Relaxed point defects in Th5Si4 (P6/mmm)

Each is one defect in a periodic cell, named by the atoms that it adds and removes. Nearby atoms may have rearranged, and its site needn't be the most stable one. Unless it was free, the lattice is the bulk crystal's, which may come from another functional.

One interstitial N atom (NSi24Th30), relaxed in r2SCAN with the lattice free:
55
Lattice="5.5225 9.5653 0 5.5558 -9.5845 0 0 0 -12.6562" pbc="T T T"
Th 5.665 -5.54 -12.65
N 8.293 -4.789 -12.65
Th 7.629 -2.137 -12.65
Th 3.503 -2.023 -12.65
Th 11.054 -0.006 -12.65
Th 7.528 2.03 -12.65
Th 3.401 2.144 -12.65
Th 5.366 5.547 -12.65
Si 2.44 0.013 -10.569
Th 5.515 0.003 -10.585
Si 8.591 -0.006 -10.569
Si 9.822 2.127 -10.569
Th 8.276 4.786 -10.585
Si 6.731 7.444 -10.569
Si 6.743 -7.474 -10.496
Si 5.522 -3.189 -10.522
Si 9.843 -2.104 -10.496
Si 5.509 3.196 -10.522
Th 8.293 -4.789 -10.298
Th 5.49 -5.564 -8.41
Th 3.465 -2.002 -8.443
Th 7.563 -1.974 -8.41
Th 11.054 -0.006 -8.436
Th 3.468 1.98 -8.41
Th 7.565 2.008 -8.443
Th 5.54 5.57 -8.41
Si 6.748 -7.465 -6.322
Th 8.293 -4.789 -6.322
Si 5.507 -3.18 -6.322
Si 9.838 -2.113 -6.322
Si 2.425 -0.002 -6.322
Th 5.515 0.003 -6.322
Si 8.605 0.008 -6.322
Si 9.817 2.108 -6.322
Si 5.524 3.187 -6.322
Th 8.276 4.786 -6.322
Si 6.736 7.464 -6.322
Th 5.49 -5.564 -4.234
Th 3.465 -2.002 -4.202
Th 7.563 -1.974 -4.234
Th 11.054 -0.006 -4.208
Th 3.468 1.98 -4.234
Th 7.565 2.008 -4.202
Th 5.54 5.57 -4.234
Th 8.293 -4.789 -2.347
Si 6.743 -7.474 -2.149
Si 5.522 -3.189 -2.123
Si 9.843 -2.104 -2.149
Si 2.44 0.013 -2.075
Th 5.515 0.003 -2.06
Si 8.591 -0.006 -2.075
Si 9.822 2.127 -2.075
Si 5.509 3.195 -2.123
Th 8.276 4.786 -2.06
Si 6.731 7.444 -2.075
